Relaxed surfaces of In13Cd2Pt8LiCs (P4/nmm)

Miller indices refer to the conventional cell with roughly a = 4.5 Å, c = 53.3 Å. A slab's termination, or an adsorbate's site, needn't be the most stable one. Unless it was free, the lattice is the bulk crystal's, which may come from another functional.

A (001) slab (4 Cd, 2 Cs, 26 In, 2 Li and 16 Pt atoms), relaxed in r2SCAN+rVV10:
50
Lattice="4.5195 0 0 0 4.5195 0 0 0 67.2911" pbc="T T F"
Cs 2.26 0 8.088
Pt 0 2.26 9.664
Cd 0 0 11.221
Cd 2.26 2.26 11.221
Pt 2.26 0 12.849
In 0 0 14.369
In 2.26 2.26 14.369
Pt 0 2.26 15.969
In 0 0 17.554
In 2.26 2.26 17.554
Pt 2.26 0 19.134
In 0 0 20.724
In 2.26 2.26 20.724
Pt 0 2.26 22.346
In 0 0 23.89
In 2.26 2.26 23.89
Pt 2.26 0 25.594
Li 0 2.26 25.594
In 0 0 27.302
In 2.26 2.26 27.302
Pt 0 2.26 28.844
In 0 0 30.462
In 2.26 2.26 30.462
Pt 2.26 0 32.055
In 0 0 33.646
In 2.26 2.26 33.646
Pt 0 2.26 35.236
In 0 0 36.829
In 2.26 2.26 36.829
Pt 2.26 0 38.447
In 0 0 39.989
In 2.26 2.26 39.989
Li 2.26 0 41.698
Pt 0 2.26 41.697
In 0 0 43.401
In 2.26 2.26 43.401
Pt 2.26 0 44.946
In 0 0 46.568
In 2.26 2.26 46.568
Pt 0 2.26 48.158
In 0 0 49.737
In 2.26 2.26 49.737
Pt 2.26 0 51.322
In 0 0 52.922
In 2.26 2.26 52.922
Pt 0 2.26 54.442
Cd 0 0 56.07
Cd 2.26 2.26 56.07
Pt 2.26 0 57.627
Cs 0 2.26 59.203

A (001) slab with Cs2 beyond the crystal's formula (8 Cd, 6 Cs, 52 In, 4 Li and 32 Pt atoms), relaxed in r2SCAN+rVV10:
102
Lattice="4.5195 0 0 0 9.0389 0 0 0 72.1681" pbc="T T F"
Cs 2.26 0 7.996
Cs 0 2.442 10.627
Cs 0 6.597 10.627
Pt 2.26 0 11.954
Pt 2.26 4.52 12.201
Cd 0 0 13.585
Cd 2.26 2.189 13.66
Cd 0 4.52 13.739
Cd 2.26 6.85 13.66
Pt 0 2.232 15.281
Pt 0 6.808 15.281
In 0 0 16.818
In 2.26 2.26 16.81
In 0 4.52 16.807
In 2.26 6.779 16.81
Pt 2.26 0 18.411
Pt 2.26 4.52 18.405
In 0 0 19.998
In 2.26 2.261 19.995
In 0 4.519 19.991
In 2.26 6.778 19.994
Pt 0 2.261 21.575
Pt 0 6.778 21.575
In 0 0 23.163
In 2.26 2.259 23.163
In 0 4.519 23.163
In 2.26 6.779 23.163
Pt 2.26 0 24.785
Pt 2.26 4.519 24.784
In 0 0 26.33
In 2.26 2.26 26.33
In 0 4.52 26.33
In 2.26 6.779 26.33
Li 2.26 0 28.033
Pt 0 2.26 28.032
Li 2.26 4.519 28.034
Pt 0 6.779 28.033
In 0 0 29.741
In 2.26 2.259 29.741
In 0 4.519 29.742
In 2.26 6.78 29.742
Pt 2.26 0 31.283
Pt 2.26 4.519 31.282
In 0 0 32.901
In 2.26 2.26 32.901
In 0 4.52 32.901
In 2.26 6.779 32.901
Pt 0 2.26 34.494
Pt 0 6.779 34.494
In 0 0 36.084
In 2.26 2.26 36.084
In 0 4.52 36.084
In 2.26 6.779 36.084
Pt 2.26 0 37.674
Pt 2.26 4.519 37.674
In 0 0 39.267
In 2.26 2.26 39.267
In 0 4.52 39.267
In 2.26 6.779 39.267
Pt 0 2.259 40.885
Pt 0 6.779 40.886
In 0 0 42.427
In 2.26 2.26 42.427
In 0 4.519 42.427
In 2.26 6.779 42.426
Pt 2.26 -0.001 44.136
Li 0 2.26 44.135
Pt 2.26 4.52 44.135
Li 0 6.779 44.134
In 0 0 45.838
In 2.26 2.26 45.838
In 0 4.52 45.838
In 2.26 6.779 45.838
Pt 0 2.26 47.383
Pt 0 6.779 47.384
In 0 0 49.005
In 2.26 2.26 49.005
In 0 4.519 49.005
In 2.26 6.779 49.005
Pt 2.26 4.521 50.594
Pt 2.26 9.038 50.593
In 2.26 2.26 52.17
In 0 4.521 52.174
In 2.26 6.779 52.177
In 0 9.037 52.173
Pt 0 2.26 53.757
Pt 0 6.779 53.763
In 0 -0.001 55.358
In 2.26 2.26 55.35
In 0 4.52 55.358
In 2.26 6.779 55.361
Pt 2.26 0.028 56.887
Pt 2.26 4.491 56.887
Cd 2.26 6.779 58.429
Cd 0 0.071 58.508
Cd 0 4.449 58.508
Cd 2.26 2.26 58.583
Pt 0 6.779 59.967
Pt 0 2.26 60.214
Cs 2.26 4.702 61.541
Cs 2.26 8.856 61.541
Cs 0 2.259 64.172

A (001) slab with Cs2 beyond the crystal's formula (4 Cd, 4 Cs, 26 In, 2 Li and 16 Pt atoms), relaxed in r2SCAN+rVV10:
52
Lattice="4.5195 0 0 0 4.5195 0 0 0 72.1681" pbc="T T F"
Cs 0 2.26 7.784
Cs 2.26 0 10.708
Pt 0 2.26 12.043
Cd 0 0 13.663
Cd 2.26 2.26 13.663
Pt 2.26 0 15.276
In 0 0 16.808
In 2.26 2.26 16.808
Pt 0 2.26 18.404
In 0 0 19.992
In 2.26 2.26 19.992
Pt 2.26 0 21.572
In 0 0 23.16
In 2.26 2.26 23.16
Pt 0 2.26 24.782
In 0 0 26.328
In 2.26 2.26 26.328
Pt 2.26 0 28.03
Li 0 2.26 28.031
In 0 0 29.74
In 2.26 2.26 29.74
Pt 0 2.26 31.282
In 0 0 32.9
In 2.26 2.26 32.9
Pt 2.26 0 34.494
In 0 0 36.084
In 2.26 2.26 36.084
Pt 0 2.26 37.674
In 0 0 39.268
In 2.26 2.26 39.268
Pt 2.26 0 40.887
In 0 0 42.428
In 2.26 2.26 42.428
Li 2.26 0 44.137
Pt 0 2.26 44.138
In 0 0 45.84
In 2.26 2.26 45.84
Pt 2.26 0 47.386
In 0 0 49.008
In 2.26 2.26 49.008
Pt 0 2.26 50.596
In 0 0 52.176
In 2.26 2.26 52.176
Pt 2.26 0 53.764
In 0 0 55.36
In 2.26 2.26 55.36
Pt 0 2.26 56.892
Cd 0 0 58.505
Cd 2.26 2.26 58.505
Pt 2.26 0 60.125
Cs 0 2.26 61.46
Cs 2.26 0 64.384

A (001) slab with Cd2Cs2 beyond the crystal's formula (10 Cd, 6 Cs, 52 In, 4 Li and 32 Pt atoms), relaxed in r2SCAN+rVV10:
104
Lattice="6.3915 0 0 0 6.3915 0 0 0 72.1681" pbc="T T F"
Cs 1.598 1.598 8.123
Cd 4.794 4.794 9.198
Cs 4.794 1.598 10.757
Cs 1.598 4.794 10.757
Pt 4.794 4.794 11.965
Pt 1.598 1.598 12.119
Cd 3.219 3.219 13.684
Cd 6.369 3.219 13.684
Cd 3.219 6.369 13.684
Cd 6.369 6.369 13.684
Pt 4.794 1.598 15.297
Pt 1.598 4.794 15.297
In 0.001 0.001 16.83
In 3.194 0.001 16.83
In 0.001 3.194 16.83
In 3.194 3.194 16.83
Pt 1.598 1.598 18.428
Pt 4.794 4.794 18.417
In -0.001 3.196 20.009
In 3.196 3.196 20.009
In -0.001 6.391 20.009
In 3.196 6.391 20.009
Pt 4.794 1.598 21.594
Pt 1.598 4.794 21.595
In 3.196 3.196 23.184
In 6.391 3.196 23.184
In 3.196 6.391 23.184
In 6.391 6.391 23.184
Pt 1.598 1.598 24.802
Pt 4.794 4.794 24.805
In 0 0 26.345
In 3.195 0 26.345
In 0 3.195 26.345
In 3.195 3.195 26.345
Li 1.598 1.598 28.048
Pt 4.794 1.598 28.044
Pt 1.598 4.794 28.045
Li 4.794 4.794 28.043
In 3.196 -0.001 29.748
In 6.391 -0.001 29.748
In 3.196 3.196 29.748
In 6.391 3.196 29.748
Pt 1.598 1.598 31.291
Pt 4.794 4.794 31.295
In 0 0 32.905
In 3.195 0 32.905
In 0 3.195 32.905
In 3.195 3.195 32.905
Pt 4.794 1.598 34.502
Pt 1.598 4.794 34.501
In 0 0 36.084
In 3.195 0 36.084
In 0 3.196 36.084
In 3.195 3.196 36.084
Pt 1.598 1.598 37.667
Pt 4.794 4.794 37.666
In 0 0 39.263
In 3.195 0 39.263
In 0 3.196 39.263
In 3.195 3.196 39.263
Pt 4.794 1.598 40.873
Pt 1.598 4.794 40.877
In 3.196 0.001 42.42
In 6.391 0.001 42.42
In 3.196 3.195 42.42
In 6.391 3.195 42.42
Pt 1.598 1.598 44.123
Li 4.794 1.598 44.125
Li 1.598 4.794 44.12
Pt 4.794 4.794 44.124
In 0 0 45.823
In 3.195 0 45.823
In 0 3.196 45.823
In 3.195 3.196 45.823
Pt 4.794 1.598 47.363
Pt 1.598 4.794 47.366
In 3.196 0.001 48.984
In 6.391 0.001 48.984
In 3.196 3.195 48.984
In 6.391 3.195 48.984
Pt 1.598 1.598 50.573
Pt 4.794 4.794 50.574
In -0.001 0.001 52.159
In 3.196 0.001 52.159
In -0.001 3.195 52.159
In 3.196 3.195 52.159
Pt 1.598 4.794 53.74
Pt 4.794 1.598 53.751
In 0.001 3.197 55.338
In 3.194 3.197 55.338
In 0.001 6.39 55.338
In 3.194 6.39 55.338
Pt 1.598 1.598 56.871
Pt 4.794 4.794 56.871
Cd 3.219 0.023 58.484
Cd 6.369 0.023 58.484
Cd 3.219 3.173 58.484
Cd 6.369 3.173 58.484
Pt 1.598 4.794 60.049
Pt 4.794 1.598 60.203
Cs 1.598 1.598 61.411
Cs 4.794 4.794 61.411
Cd 4.794 1.598 62.971
Cs 1.598 4.794 64.045

A (001) slab with Cd4In26Li2Pt12 beyond the crystal's formula (16 Cd, 6 Cs, 104 In, 8 Li and 60 Pt atoms), relaxed in r2SCAN+rVV10:
194
Lattice="6.3915 0 0 0 6.3915 0 0 0 120.6408" pbc="T T F"
Cs 4.794 1.598 8.171
Cd 0.026 3.222 11.206
Cd 3.17 3.222 11.206
Cd 0.026 6.365 11.206
Cd 3.17 6.365 11.206
Pt 4.794 1.598 12.733
Pt 1.598 4.794 12.822
In 3.208 0.012 14.356
In 6.38 0.012 14.356
In 3.208 3.184 14.356
In 6.38 3.184 14.356
Pt 1.598 1.598 15.934
Pt 4.794 4.794 15.934
In 3.197 0.001 17.528
In 6.39 0.001 17.528
In 3.197 3.195 17.528
In 6.39 3.195 17.528
Pt 4.794 1.598 19.123
Pt 1.598 4.794 19.115
In 0.001 -0.001 20.709
In 3.195 -0.001 20.709
In 0.001 3.196 20.709
In 3.195 3.196 20.709
Pt 1.598 1.598 22.326
Pt 4.794 4.794 22.326
In 0 0 23.869
In 3.196 0 23.869
In 0 3.196 23.869
In 3.196 3.196 23.869
Li 1.598 1.598 25.569
Pt 4.794 1.598 25.568
Pt 1.598 4.794 25.568
Li 4.794 4.794 25.569
In 0 0 27.269
In 3.196 0 27.269
In 0 3.196 27.269
In 3.196 3.196 27.269
Pt 1.598 1.598 28.817
Pt 4.794 4.794 28.817
In 0 0 30.432
In 3.196 0 30.432
In 0 3.196 30.432
In 3.196 3.196 30.432
Pt 4.794 1.598 32.027
Pt 1.598 4.794 32.028
In 0 0 33.612
In 3.196 0 33.612
In 0 3.196 33.612
In 3.196 3.196 33.612
Pt 1.598 1.598 35.196
Pt 4.794 4.794 35.196
In 0 0 36.792
In 3.196 0 36.792
In 0 3.196 36.792
In 3.196 3.196 36.792
Pt 4.794 1.598 38.407
Pt 1.598 4.794 38.407
In 0 0 39.951
In 3.196 0 39.951
In 0 3.196 39.951
In 3.196 3.196 39.951
Pt 1.598 1.598 41.654
Li 4.794 1.598 41.653
Li 1.598 4.794 41.653
Pt 4.794 4.794 41.654
In 0 0 43.354
In 3.196 0 43.354
In 0 3.196 43.354
In 3.196 3.196 43.354
Pt 4.794 1.598 44.897
Pt 1.598 4.794 44.896
In 0 0 46.515
In 3.196 0 46.515
In 0 3.196 46.515
In 3.196 3.196 46.515
Pt 1.598 1.598 48.108
Pt 4.794 4.794 48.108
In 0 0 49.691
In 3.196 0 49.691
In 0 3.196 49.691
In 3.196 3.196 49.691
Pt 4.794 1.598 51.279
Pt 1.598 4.794 51.279
In 0 0 52.873
In 3.196 0 52.873
In 0 3.196 52.873
In 3.196 3.196 52.873
Pt 1.598 1.598 54.395
Pt 4.794 4.794 54.395
Cd 0 0 56.019
Cd 3.196 0 56.019
Cd 0 3.196 56.019
Cd 3.196 3.196 56.019
Pt 4.794 1.598 57.594
Pt 1.598 4.794 57.594
Cs 1.598 1.598 59.091
Cs 4.794 4.794 59.091
Cs 4.794 1.598 61.55
Cs 1.598 4.794 61.55
Pt 1.598 1.598 63.046
Pt 4.794 4.794 63.046
Cd 0 0 64.622
Cd 3.196 0 64.622
Cd 0 3.196 64.622
Cd 3.196 3.196 64.622
Pt 4.794 1.598 66.246
Pt 1.598 4.794 66.246
In 0 0 67.768
In 3.196 0 67.768
In 0 3.196 67.768
In 3.196 3.196 67.768
Pt 1.598 1.598 69.362
Pt 4.794 4.794 69.362
In 0 0 70.95
In 3.196 0 70.95
In 0 3.196 70.95
In 3.196 3.196 70.95
Pt 4.794 1.598 72.532
Pt 1.598 4.794 72.532
In 0 0 74.126
In 3.196 0 74.126
In 0 3.196 74.126
In 3.196 3.196 74.126
Pt 1.598 1.598 75.744
Pt 4.794 4.794 75.744
In 0 0 77.287
In 3.196 0 77.287
In 0 3.196 77.287
In 3.196 3.196 77.287
Li 1.598 1.598 78.988
Pt 4.794 1.598 78.986
Pt 1.598 4.794 78.986
Li 4.794 4.794 78.988
In 0 0 80.69
In 3.196 0 80.69
In 0 3.196 80.69
In 3.196 3.196 80.69
Pt 1.598 1.598 82.234
Pt 4.794 4.794 82.234
In 0 0 83.849
In 3.196 0 83.849
In 0 3.196 83.849
In 3.196 3.196 83.849
Pt 4.794 1.598 85.445
Pt 1.598 4.794 85.445
In 0 0 87.028
In 3.196 0 87.028
In 0 3.196 87.028
In 3.196 3.196 87.028
Pt 1.598 1.598 88.613
Pt 4.794 4.794 88.613
In 0 0 90.209
In 3.196 0 90.209
In 0 3.196 90.209
In 3.196 3.196 90.209
Pt 4.794 1.598 91.823
Pt 1.598 4.794 91.823
In 0 0 93.372
In 3.196 0 93.372
In 0 3.196 93.372
In 3.196 3.196 93.372
Pt 1.598 1.598 95.073
Li 4.794 1.598 95.072
Li 1.598 4.794 95.072
Pt 4.794 4.794 95.073
In 0 0 96.772
In 3.196 0 96.772
In 0 3.196 96.772
In 3.196 3.196 96.772
Pt 4.794 1.598 98.314
Pt 1.598 4.794 98.314
In 0.001 0.001 99.932
In 3.195 0.001 99.932
In 0.001 3.195 99.932
In 3.195 3.195 99.932
Pt 1.598 1.598 101.525
Pt 4.794 4.794 101.518
In 3.197 3.197 103.113
In 6.39 3.197 103.113
In 3.197 6.39 103.113
In 6.39 6.39 103.113
Pt 4.794 1.598 104.707
Pt 1.598 4.794 104.707
In 3.208 3.208 106.285
In 6.38 3.208 106.285
In 3.208 6.38 106.285
In 6.38 6.38 106.285
Pt 1.598 1.598 107.818
Pt 4.794 4.794 107.908
Cd 0.026 0.026 109.435
Cd 3.17 0.026 109.435
Cd 0.026 3.169 109.435
Cd 3.17 3.169 109.435
Cs 4.794 4.794 112.47

A (001) slab with Cd2In26Li2Pt12 beyond the crystal's formula (14 Cd, 6 Cs, 104 In, 8 Li and 60 Pt atoms), relaxed in r2SCAN+rVV10:
192
Lattice="6.3915 0 0 0 6.3915 0 0 0 120.6408" pbc="T T F"
Cs 0.552 2.493 9.885
Cd 3.026 0.021 11.254
Cd 3.716 3.555 11.463
Cd 5.882 5.72 11.464
Pt 4.707 1.467 12.847
Pt 1.581 4.733 12.847
In 6.331 3.11 14.28
In 3.124 3.096 14.432
In 3.152 6.288 14.445
In 6.346 6.318 14.432
Pt 1.543 1.507 15.979
Pt 4.753 4.69 15.995
In 3.144 3.101 17.585
In 6.346 3.098 17.551
In 3.147 6.297 17.588
In 6.342 6.299 17.585
Pt 4.744 1.506 19.161
Pt 1.546 4.7 19.161
In 6.339 3.106 20.747
In 3.143 3.103 20.754
In 3.138 6.306 20.758
In 6.343 6.303 20.754
Pt 1.544 1.511 22.38
Pt 4.738 4.708 22.368
In 3.141 3.114 23.916
In 6.336 3.112 23.915
In 3.142 6.306 23.92
In 6.334 6.307 23.916
Li 1.543 1.516 25.608
Pt 4.738 1.517 25.614
Pt 1.541 4.711 25.613
Li 4.741 4.709 25.616
In 3.14 3.115 27.314
In 6.337 3.114 27.313
In 3.14 6.311 27.313
In 6.337 6.312 27.314
Pt 1.543 1.518 28.861
Pt 4.739 4.714 28.858
In 3.142 3.118 30.472
In 6.339 3.119 30.472
In 3.144 6.314 30.472
In 6.336 6.312 30.472
Pt 4.742 1.522 32.067
Pt 1.546 4.718 32.067
In 3.148 3.124 33.651
In 6.339 3.123 33.651
In 3.144 6.318 33.651
In 6.343 6.319 33.651
Pt 1.548 1.528 35.23
Pt 4.744 4.724 35.232
In 3.146 3.129 36.827
In 6.345 3.13 36.827
In 3.149 6.326 36.827
In 6.342 6.325 36.827
Pt 4.747 1.534 38.441
Pt 1.551 4.73 38.44
In 3.151 3.135 39.984
In 6.345 3.134 39.983
In 3.149 6.33 39.984
In 6.347 6.331 39.984
Pt 1.553 1.538 41.685
Li 4.75 1.538 41.685
Li 1.554 4.734 41.685
Pt 4.749 4.734 41.685
In 3.151 3.137 43.383
In 6.349 3.139 43.384
In 3.153 6.334 43.383
In 6.347 6.333 43.383
Pt 4.752 1.542 44.925
Pt 1.556 4.738 44.924
In 3.159 3.146 46.542
In 6.351 3.142 46.543
In 3.155 6.338 46.543
In 6.355 6.341 46.542
Pt 1.562 1.549 48.135
Pt 4.758 4.745 48.135
In 3.16 3.15 49.716
In 6.361 3.154 49.716
In 3.166 6.35 49.716
In 6.356 6.346 49.716
Pt 4.764 1.559 51.303
Pt 1.568 4.755 51.302
In 3.171 3.163 52.896
In 6.362 3.159 52.896
In 3.166 6.355 52.896
In 6.367 6.358 52.896
Pt 1.574 1.567 54.417
Pt 4.77 4.763 54.417
Cd 3.174 3.166 56.039
Cd 6.372 3.17 56.039
Cd 3.178 6.367 56.039
Cd 6.368 6.364 56.039
Pt 4.776 1.575 57.616
Pt 1.58 4.771 57.611
Cs 1.587 1.584 59.104
Cs 4.782 4.779 59.105
Cs 4.805 1.612 61.536
Cs 1.609 4.808 61.536
Pt 1.616 1.621 63.03
Pt 4.811 4.816 63.025
Cd 0.018 0.024 64.602
Cd 3.219 0.028 64.602
Cd 0.022 3.225 64.602
Cd 3.215 3.222 64.602
Pt 4.817 1.629 66.224
Pt 1.622 4.824 66.224
In 0.029 0.036 67.745
In 3.22 0.033 67.745
In 0.024 3.229 67.745
In 3.225 3.232 67.745
Pt 1.628 1.637 69.338
Pt 4.823 4.832 69.338
In 0.03 0.042 70.925
In 3.231 0.045 70.924
In 0.036 3.241 70.924
In 3.226 3.238 70.925
Pt 4.83 1.646 72.506
Pt 1.634 4.842 72.506
In 0.041 0.054 74.098
In 3.232 0.05 74.099
In 0.036 3.246 74.099
In 3.237 3.249 74.098
Pt 1.64 1.654 75.716
Pt 4.835 4.85 75.716
In 0.043 0.057 77.257
In 3.24 0.059 77.258
In 0.044 3.255 77.258
In 3.238 3.253 77.257
Li 1.642 1.658 78.956
Pt 4.839 1.658 78.955
Pt 1.643 4.853 78.955
Li 4.838 4.853 78.956
In 0.047 0.062 80.657
In 3.241 0.061 80.657
In 0.045 3.257 80.657
In 3.242 3.257 80.657
Pt 1.645 1.661 82.2
Pt 4.841 4.857 82.2
In 0.046 0.066 83.814
In 3.246 0.067 83.813
In 0.05 3.263 83.814
In 3.242 3.262 83.813
Pt 4.843 1.668 85.409
Pt 1.647 4.863 85.41
In 0.052 0.073 86.99
In 3.244 0.072 86.99
In 0.048 3.268 86.99
In 3.248 3.269 86.989
Pt 1.65 1.674 88.574
Pt 4.845 4.869 88.574
In 0.051 0.078 90.168
In 3.251 0.079 90.169
In 0.054 3.274 90.169
In 3.248 3.272 90.169
Pt 4.848 1.678 91.783
Pt 1.652 4.874 91.779
In 0.056 0.081 93.328
In 3.25 0.08 93.327
In 0.055 3.276 93.327
In 3.251 3.278 93.327
Pt 1.655 1.681 95.027
Li 4.846 1.682 95.025
Li 1.653 4.875 95.032
Pt 4.849 4.875 95.027
In 0.054 0.085 96.721
In 3.253 0.085 96.725
In 0.055 3.278 96.725
In 3.251 3.279 96.726
Pt 4.849 1.683 98.273
Pt 1.652 4.88 98.261
In 0.057 0.085 99.883
In 3.244 0.089 99.887
In 0.052 3.288 99.887
In 3.248 3.286 99.894
Pt 1.649 1.691 101.48
Pt 4.843 4.885 101.48
In 0.049 0.094 103.053
In 3.245 0.093 103.056
In 0.051 3.291 103.056
In 3.241 3.293 103.089
Pt 4.835 1.702 104.646
Pt 1.652 4.884 104.662
In 0.043 0.103 106.196
In 3.241 0.074 106.209
In 0.071 3.295 106.209
In 3.257 3.282 106.361
Pt 1.615 1.658 107.794
Pt 4.88 4.924 107.794
Cd 3.705 0.671 109.177
Cd 5.871 2.836 109.178
Cd 0.169 6.371 109.387
Cs 2.644 3.898 110.756

A (001) slab with Cd8Cs2In4Pt6 beyond the crystal's formula (12 Cd, 4 Cs, 30 In, 2 Li and 22 Pt atoms), relaxed in r2SCAN+rVV10:
70
Lattice="4.5195 0 0 0 4.5195 0 0 0 90.9524" pbc="T T F"
Cd 0 0 8.2
Cd 2.26 2.26 8.2
Pt 2.26 0 9.714
In 0 0 11.34
In 2.26 2.26 11.34
Pt 0 2.26 12.847
Cd 0 0 14.465
Cd 2.26 2.26 14.465
Pt 2.26 0 16.041
Cs 0 2.26 17.545
Cs 2.26 0 19.983
Pt 0 2.26 21.475
Cd 0 0 23.05
Cd 2.26 2.26 23.05
Pt 2.26 0 24.671
In 0 0 26.194
In 2.26 2.26 26.194
Pt 0 2.26 27.793
In 0 0 29.379
In 2.26 2.26 29.379
Pt 2.26 0 30.959
In 0 0 32.549
In 2.26 2.26 32.549
Pt 0 2.26 34.171
In 0 0 35.717
In 2.26 2.26 35.717
Pt 2.26 0 37.421
Li 0 2.26 37.421
In 0 0 39.13
In 2.26 2.26 39.13
Pt 0 2.26 40.672
In 0 0 42.291
In 2.26 2.26 42.291
Pt 2.26 0 43.885
In 0 0 45.476
In 2.26 2.26 45.476
Pt 0 2.26 47.067
In 0 0 48.661
In 2.26 2.26 48.661
Pt 2.26 0 50.28
In 0 0 51.822
In 2.26 2.26 51.822
Li 2.26 0 53.531
Pt 0 2.26 53.532
In 0 0 55.236
In 2.26 2.26 55.236
Pt 2.26 0 56.781
In 0 0 58.404
In 2.26 2.26 58.404
Pt 0 2.26 59.993
In 0 0 61.573
In 2.26 2.26 61.573
Pt 2.26 0 63.159
In 0 0 64.758
In 2.26 2.26 64.758
Pt 0 2.26 66.281
Cd 0 0 67.903
Cd 2.26 2.26 67.903
Pt 2.26 0 69.477
Cs 0 2.26 70.969
Cs 2.26 0 73.408
Pt 0 2.26 74.912
Cd 0 0 76.487
Cd 2.26 2.26 76.487
Pt 2.26 0 78.105
In 0 0 79.612
In 2.26 2.26 79.612
Pt 0 2.26 81.238
Cd 0 0 82.753
Cd 2.26 2.26 82.753

A (001) slab with Cd8Cs2Pt4 beyond the crystal's formula (12 Cd, 4 Cs, 26 In, 2 Li and 20 Pt atoms), relaxed in r2SCAN+rVV10:
64
Lattice="4.5195 0 0 0 4.5195 0 0 0 84.5917" pbc="T T F"
Cd 0 0 8.236
Cd 2.26 2.26 8.236
Pt 0 2.26 9.675
Cd 0 0 11.299
Cd 2.26 2.26 11.299
Pt 2.26 0 12.86
Cs 0 2.26 14.363
Cs 2.26 0 16.816
Pt 0 2.26 18.299
Cd 0 0 19.876
Cd 2.26 2.26 19.876
Pt 2.26 0 21.496
In 0 0 23.019
In 2.26 2.26 23.019
Pt 0 2.26 24.618
In 0 0 26.203
In 2.26 2.26 26.203
Pt 2.26 0 27.783
In 0 0 29.372
In 2.26 2.26 29.372
Pt 0 2.26 30.994
In 0 0 32.539
In 2.26 2.26 32.539
Pt 2.26 0 34.243
Li 0 2.26 34.243
In 0 0 35.952
In 2.26 2.26 35.952
Pt 0 2.26 37.494
In 0 0 39.112
In 2.26 2.26 39.112
Pt 2.26 0 40.706
In 0 0 42.296
In 2.26 2.26 42.296
Pt 0 2.26 43.886
In 0 0 45.48
In 2.26 2.26 45.48
Pt 2.26 0 47.098
In 0 0 48.64
In 2.26 2.26 48.64
Li 2.26 0 50.349
Pt 0 2.26 50.349
In 0 0 52.052
In 2.26 2.26 52.052
Pt 2.26 0 53.597
In 0 0 55.219
In 2.26 2.26 55.219
Pt 0 2.26 56.809
In 0 0 58.388
In 2.26 2.26 58.388
Pt 2.26 0 59.974
In 0 0 61.572
In 2.26 2.26 61.572
Pt 0 2.26 63.096
Cd 0 0 64.716
Cd 2.26 2.26 64.716
Pt 2.26 0 66.293
Cs 0 2.26 67.775
Cs 2.26 0 70.229
Pt 0 2.26 71.732
Cd 0 0 73.292
Cd 2.26 2.26 73.292
Pt 2.26 0 74.917
Cd 0 0 76.356
Cd 2.26 2.26 76.356
